Relaxed crystal structures

K2UZrO6 (Fm-3m), relaxed in PBEsol:
{"group": "Fm-3m", "cell": {"a": 8.35}, "sites": [["K", "8c", 0.25, 0.25, 0.25], ["Zr", "4a", 0, 0, 0], ["U", "4b", 0.5, 0.5, 0.5], ["O", "24e", 0.2509, 0, 0]]}

Ba2PdZrO6 (Fm-3m), relaxed in r2SCAN:
{"group": "Fm-3m", "cell": {"a": 8.191}, "sites": [["Ba", "8c", 0.25, 0.25, 0.25], ["Zr", "4a", 0, 0, 0], ["Pd", "4b", 0.5, 0.5, 0.5], ["O", "24e", 0.2542, 0, 0]]}

Ba2NiZrO6 (Fm-3m), relaxed in r2SCAN:
{"group": "Fm-3m", "cell": {"a": 8.025}, "sites": [["Ba", "8c", 0.25, 0.25, 0.25], ["Zr", "4a", 0, 0, 0], ["Ni", "4b", 0.5, 0.5, 0.5], ["O", "24e", 0.2611, 0, 0]]}

Sr2NiZrO6 (R-3), relaxed in r2SCAN:
{"group": "R-3", "cell": {"a": 5.549, "c": 13.565}, "sites": [["Sr", "6c", 0, 0, 0.2502], ["Zr", "3a", 0, 0, 0], ["Ni", "3b", 0, 0, 0.5], ["O", "18f", 0.1919, 0.3498, 0.0873]]}

Sr2NiZrO6 (I4/m), relaxed in r2SCAN:
{"group": "I4/m", "cell": {"a": 5.542, "c": 7.852}, "sites": [["Sr", "4d", 0, 0.5, 0.25], ["Zr", "2a", 0, 0, 0], ["Ni", "2b", 0, 0, 0.5], ["O", "4e", 0, 0, 0.2622], ["O", "8h", 0.2765, 0.248, 0]]}

Ra2PdZrO6 (Fm-3m), relaxed in r2SCAN:
{"group": "Fm-3m", "cell": {"a": 8.291}, "sites": [["Ra", "8c", 0.25, 0.25, 0.25], ["Zr", "4a", 0, 0, 0], ["Pd", "4b", 0.5, 0.5, 0.5], ["O", "24e", 0.2536, 0, 0]]}

Ra2PdZrO6 (R-3m), relaxed in r2SCAN:
{"group": "R-3m", "cell": {"a": 5.954, "c": 29.814}, "sites": [["Ra", "6c", 0, 0, 0.1209], ["Ra", "6c", 0, 0, 0.2883], ["Zr", "3a", 0, 0, 0], ["Zr", "3b", 0, 0, 0.5], ["Pd", "6c", 0, 0, 0.41], ["O", "18h", 0.1529, 0.8471, 0.4535], ["O", "18h", 0.1666, 0.8334, 0.0403]]}

Ra2PdZrO6 (R3m), relaxed in r2SCAN:
{"group": "R3m", "cell": {"a": 5.972, "c": 29.768}, "sites": [["Ra", "3a", 0, 0, 0.122], ["Ra", "3a", 0, 0, 0.2799], ["Ra", "3a", 0, 0, 0.7078], ["Ra", "3a", 0, 0, 0.8615], ["Zr", "3a", 0, 0, -0.0074], ["Zr", "3a", 0, 0, 0.5817], ["Pd", "3a", 0, 0, 0.3997], ["Pd", "3a", 0, 0, 0.4893], ["O", "9b", 0.1474, 0.8526, 0.4443], ["O", "9b", 0.8477, 0.1523, 0.5311], ["O", "9b", 0.1699, 0.8301, 0.0291], ["O", "9b", 0.837, 0.163, 0.9491]]}

Ra2PdZrO6 (P-3m1), relaxed in r2SCAN:
{"group": "P-3m1", "cell": {"a": 6.005, "c": 5.328}, "sites": [["Ra", "2d", "1/3", "2/3", 0.6821], ["Zr", "1a", 0, 0, 0], ["Pd", "1b", 0, 0, 0.5], ["O", "6i", 0.1524, 0.8476, 0.2622]]}
